Relaxed surfaces of RhCuAl2 (Cmme)

Miller indices refer to the conventional cell with roughly a = 5.1 Å, b = 8.1 Å, c = 5.1 Å. A slab's termination, or an adsorbate's site, needn't be the most stable one. Unless it was free, the lattice is the bulk crystal's, which may come from another functional.

A (110) slab (8 Al, 4 Cu and 4 Rh atoms), relaxed in RPBE:
16
Lattice="4.8456 0 0 0 5.2271 0 0 0 20.8918" pbc="T T F"
Al 2.049 2.604 7.014
Cu 2.128 0.052 7.158
Al 4.552 4.299 7.192
Rh 4.525 1.661 7.326
Al 3.412 2.621 9.325
Al 1.031 0.924 9.352
Rh 1.009 3.555 9.398
Cu 3.441 5.204 9.376
Cu 4.802 0.023 11.516
Rh 2.388 1.672 11.494
Al 2.367 4.303 11.539
Al 4.831 2.606 11.567
Rh 3.718 3.566 13.566
Al 3.691 0.928 13.7
Cu 1.27 5.175 13.734
Al 1.348 2.623 13.878

A (110) slab with H added as an adsorbate (16 Al, 8 Cu, 1 H and 8 Rh atoms), relaxed in RPBE with the first 16 atoms held:
33
Lattice="4.8456 5.2271 0 -4.8456 5.2271 0 0 0 20.8918" pbc="T T F"
Al 2.049 2.604 5.764
Al 2.049 7.831 5.764
Al -0.294 4.299 5.942
Cu -2.718 5.279 5.908
Cu 2.128 5.279 5.908
Al -0.294 9.526 5.942
Rh -0.321 1.661 6.076
Rh -0.321 6.888 6.076
Al -1.434 2.621 8.075
Rh 1.009 3.555 8.148
Cu -1.404 5.204 8.126
Cu 3.441 5.204 8.126
Al -3.815 6.151 8.102
Al 1.031 6.151 8.102
Al -1.434 7.848 8.075
Rh 1.009 8.782 8.148
Al -0.017 2.619 10.321
Al -2.486 4.313 10.266
Al 2.368 4.312 10.287
Cu -0.045 5.256 10.276
Cu 4.805 5.264 10.287
Rh -2.463 6.899 10.263
Rh 2.394 6.91 10.254
Al -0.017 7.857 10.3
Rh -1.19 3.599 12.338
Rh -1.125 8.796 12.316
Al -1.095 6.21 12.435
Cu -3.591 5.179 12.517
Cu 1.3 5.17 12.495
Al 3.697 6.168 12.491
Al 1.337 2.632 12.644
Al 1.311 7.787 12.616
H -2.081 4.776 13.392

A (110) slab with H added as an adsorbate (16 Al, 8 Cu, 1 H and 8 Rh atoms), relaxed in RPBE with the first 16 atoms held:
33
Lattice="4.8456 5.2271 0 -4.8456 5.2271 0 0 0 20.8918" pbc="T T F"
Al 2.049 2.604 5.764
Al 2.049 7.831 5.764
Al -0.294 4.299 5.942
Cu -2.718 5.279 5.908
Cu 2.128 5.279 5.908
Al -0.294 9.526 5.942
Rh -0.321 1.661 6.076
Rh -0.321 6.888 6.076
Al -1.434 2.621 8.075
Rh 1.009 3.555 8.148
Cu -1.404 5.204 8.126
Cu 3.441 5.204 8.126
Al -3.815 6.151 8.102
Al 1.031 6.151 8.102
Al -1.434 7.848 8.075
Rh 1.009 8.782 8.148
Cu -0.033 5.232 10.25
Rh 2.371 6.892 10.231
Al -0.007 2.594 10.34
Al -2.483 4.307 10.312
Al 2.378 4.297 10.283
Cu 4.818 5.25 10.287
Rh -2.457 6.898 10.255
Al -0.017 7.83 10.303
Rh -1.127 3.546 12.319
Rh -1.118 8.782 12.297
Al -1.127 6.149 12.41
Al 3.618 6.129 12.42
Cu 1.25 5.134 12.483
Cu -3.58 5.192 12.534
Al 1.335 7.858 12.621
Al 1.369 2.593 12.673
H -3.523 6.351 13.714
